Relaxed structures from a DFT study of GaEt3 adsorbed on Si(111), with one H on each top Si atom

They can include metastable forms and reference structures, such as a clean host or a free molecule. Learned potentials proposed many of the starting structures, and made any amorphous part.

A slab (C6GaH33Si54), relaxed in r2SCAN+rVV10 with the first 27 atoms held:
94
Lattice="11.531 0 0 -5.7655 9.9862 0 0 0 31" pbc="T T F"
H 1.922 1.11 5
H 5.766 1.11 5
H 9.609 1.11 5
H 0 4.438 5
H 3.844 4.438 5
H 7.687 4.438 5
H -1.922 7.767 5
H 1.922 7.767 5
H 5.766 7.767 5
Si 1.922 1.11 6.496
Si 5.766 1.11 6.496
Si 9.609 1.11 6.496
Si 0 4.438 6.496
Si 3.844 4.438 6.496
Si 7.687 4.438 6.496
Si -1.922 7.767 6.496
Si 1.922 7.767 6.496
Si 5.766 7.767 6.496
Si 0 0 7.28
Si 3.844 0 7.28
Si 7.687 0 7.28
Si -1.922 3.329 7.28
Si 1.922 3.329 7.28
Si 5.766 3.329 7.28
Si -3.844 6.657 7.28
Si 0 6.657 7.28
Si 3.844 6.657 7.28
Si 0 0 9.629
Si 3.843 0.002 9.628
Si -1.921 3.328 9.629
Si 1.923 3.33 9.632
Si 5.766 3.33 9.63
Si -3.839 6.659 9.628
Si 0.003 6.654 9.63
Si 3.843 6.657 9.631
Si 1.919 9.984 9.625
Si 0.001 2.219 10.417
Si 3.845 2.219 10.421
Si 7.688 2.215 10.409
Si -1.919 5.547 10.418
Si 1.924 5.547 10.428
Si 5.771 5.552 10.412
Si -3.842 8.878 10.416
Si -0.002 8.874 10.409
Si 3.841 8.877 10.411
Si 0 2.219 12.769
Si 3.848 2.216 12.775
Si 7.686 2.21 12.756
Si -1.918 5.546 12.77
Si 1.924 5.549 12.787
Si 5.779 5.557 12.763
Si -3.841 8.88 12.767
Si -0.006 8.872 12.757
Si 3.837 8.879 12.76
Si 1.921 1.111 13.535
Si 5.769 1.099 13.528
Si 9.609 1.109 13.528
Si 0 4.434 13.54
Si 3.863 4.441 13.517
Si 7.693 4.426 13.516
Si -1.923 7.765 13.535
Si 1.915 7.774 13.531
Si 5.762 7.78 13.521
H 1.913 1.102 15.03
H 5.779 1.081 15.022
H 9.602 1.109 15.024
H -0.015 4.428 15.036
H 3.908 4.444 15.013
H 7.694 4.393 15.008
H -1.915 7.769 15.03
H 1.898 7.799 15.025
H 5.748 7.808 15.013
H 7.308 6.479 16.155
H 3.751 6.92 16.262
H 3.614 2.598 16.367
H 6.137 2.932 16.531
H 2.205 4.898 16.483
H 8.408 4.447 17.229
Ga 5.355 5.225 17.184
C 7.089 6.186 17.189
C 3.709 6.318 17.178
C 4.167 2.442 17.297
C 5.457 3.257 17.329
C 2.358 5.616 17.293
H 1.523 6.322 17.258
H 4.357 1.367 17.38
H -2.327 5.942 17.709
H 6.961 7.132 17.727
C 8.261 5.389 17.764
H 3.832 7.047 17.99
H 3.495 2.717 18.113
H 2.271 5.059 18.229
H 6.012 3.057 18.255
H 8.098 5.134 18.814

A slab (C6GaH33Si54), relaxed in r2SCAN+rVV10 with the first 27 atoms held:
94
Lattice="11.531 0 0 -5.7655 9.9862 0 0 0 31" pbc="T T F"
H 1.922 1.11 5
H 5.766 1.11 5
H 9.609 1.11 5
H 0 4.438 5
H 3.844 4.438 5
H 7.687 4.438 5
H -1.922 7.767 5
H 1.922 7.767 5
H 5.766 7.767 5
Si 1.922 1.11 6.496
Si 5.766 1.11 6.496
Si 9.609 1.11 6.496
Si 0 4.438 6.496
Si 3.844 4.438 6.496
Si 7.687 4.438 6.496
Si -1.922 7.767 6.496
Si 1.922 7.767 6.496
Si 5.766 7.767 6.496
Si 0 0 7.28
Si 3.844 0 7.28
Si 7.687 0 7.28
Si -1.922 3.329 7.28
Si 1.922 3.329 7.28
Si 5.766 3.329 7.28
Si -3.844 6.657 7.28
Si 0 6.657 7.28
Si 3.844 6.657 7.28
Si 0 -0.001 9.629
Si 3.844 0 9.629
Si 7.688 -0.001 9.628
Si -1.921 3.328 9.629
Si 1.922 3.328 9.629
Si 5.766 3.328 9.629
Si -3.843 6.657 9.631
Si 0.001 6.657 9.629
Si 3.844 6.657 9.629
Si 0.001 2.218 10.415
Si 3.845 2.218 10.416
Si 7.689 2.217 10.416
Si -1.919 5.546 10.415
Si 1.923 5.547 10.415
Si 5.765 5.546 10.416
Si -3.843 8.877 10.416
Si 0.002 8.877 10.416
Si 3.843 8.876 10.416
Si 0.002 2.217 12.766
Si 3.846 2.218 12.767
Si 7.689 2.214 12.767
Si -1.916 5.545 12.767
Si 1.923 5.547 12.766
Si 5.764 5.544 12.767
Si -3.843 8.879 12.768
Si 0.005 8.878 12.767
Si 3.841 8.877 12.768
Si 1.925 1.112 13.533
Si 5.766 1.109 13.534
Si 9.613 1.109 13.534
Si 0.006 4.433 13.532
Si 3.841 4.435 13.532
Si 7.691 4.435 13.517
Si -1.919 7.767 13.518
Si 1.923 7.764 13.534
Si 5.765 7.765 13.519
H 1.926 1.121 15.028
H 5.766 1.109 15.03
H 9.613 1.109 15.03
H 0.015 4.426 15.027
H 3.83 4.432 15.028
H 7.693 4.434 15.011
H -1.917 7.769 15.011
H 1.923 7.763 15.03
H 5.762 7.765 15.013
H 5.787 5.347 16.23
H -1.747 5.644 16.233
H -3.997 8.936 16.246
H 8.491 3.576 16.981
H 4.668 7.492 17.037
H -1.571 8.83 17.026
C -2.169 5.56 17.243
C 5.941 5.731 17.247
Ga 7.701 6.63 17.242
C -3.729 8.603 17.257
H 3.393 0.301 17.602
H -1.377 3.542 17.556
C -2.322 4.089 17.627
H 3.804 6.063 17.594
C 4.755 6.6 17.664
C -2.38 9.195 17.664
H 6.009 4.837 17.876
H -1.438 6.057 17.892
H -4.532 8.986 17.898
H 8.847 3.976 18.652
H 4.853 6.948 18.695
H -2.117 8.928 18.69

A slab (C6GaH33Si54), relaxed in r2SCAN+rVV10 with the first 27 atoms held:
94
Lattice="11.531 0 0 -5.7655 9.9862 0 0 0 31" pbc="T T F"
H 1.922 1.11 5
H 5.766 1.11 5
H 9.609 1.11 5
H 0 4.438 5
H 3.844 4.438 5
H 7.687 4.438 5
H -1.922 7.767 5
H 1.922 7.767 5
H 5.766 7.767 5
Si 1.922 1.11 6.496
Si 5.766 1.11 6.496
Si 9.609 1.11 6.496
Si 0 4.438 6.496
Si 3.844 4.438 6.496
Si 7.687 4.438 6.496
Si -1.922 7.767 6.496
Si 1.922 7.767 6.496
Si 5.766 7.767 6.496
Si 0 0 7.28
Si 3.844 0 7.28
Si 7.687 0 7.28
Si -1.922 3.329 7.28
Si 1.922 3.329 7.28
Si 5.766 3.329 7.28
Si -3.844 6.657 7.28
Si 0 6.657 7.28
Si 3.844 6.657 7.28
Si 0 0 9.63
Si 3.843 0 9.627
Si 7.688 0.001 9.627
Si -1.922 3.328 9.631
Si 1.922 3.329 9.631
Si 5.766 3.328 9.63
Si -3.843 6.658 9.63
Si 0.001 6.657 9.627
Si 3.843 6.658 9.63
Si 0.001 2.219 10.42
Si 3.844 2.217 10.416
Si 7.688 2.218 10.418
Si -1.92 5.548 10.416
Si 1.922 5.548 10.418
Si 5.766 5.548 10.415
Si -3.842 8.877 10.418
Si 0 8.876 10.408
Si 3.843 8.877 10.415
Si 0.001 2.219 12.772
Si 3.844 2.213 12.767
Si 7.687 2.216 12.77
Si 5.766 5.548 12.767
Si -1.916 5.55 12.767
Si 1.92 5.55 12.77
Si -3.84 8.877 12.77
Si 0 8.877 12.755
Si 3.839 8.879 12.767
Si 1.923 1.108 13.536
Si 5.766 1.103 13.531
Si 9.61 1.11 13.536
Si 0.002 4.438 13.536
Si 3.842 4.433 13.518
Si 7.693 4.438 13.518
Si -1.915 7.769 13.53
Si 1.918 7.771 13.53
Si 5.763 7.771 13.518
H 1.926 1.108 15.032
H 5.762 1.082 15.026
H 9.609 1.106 15.032
H 0 4.441 15.032
H 3.836 4.424 15.011
H 7.705 4.439 15.011
H -1.895 7.775 15.025
H 1.902 7.785 15.025
H 5.758 7.78 15.011
H 5.946 3.255 16.182
H 3.682 6.537 16.183
H -3.87 6.863 16.189
H 3.534 3.314 17.003
H -2.713 4.743 17.001
H 4.938 8.601 16.995
C 5.692 3.576 17.2
Ga 5.764 5.551 17.193
C 7.511 6.478 17.205
C 4.089 6.601 17.2
H 4.369 1.868 17.559
C 4.36 2.961 17.626
C -2.821 5.632 17.628
H -1.88 6.188 17.565
C 4.221 8.063 17.622
H 3.269 8.6 17.556
H 6.512 3.201 17.823
H 3.356 6.079 17.826
H -4.107 7.372 17.832
H 4.109 3.218 18.658
H -2.918 5.28 18.658
H 4.573 8.155 18.652
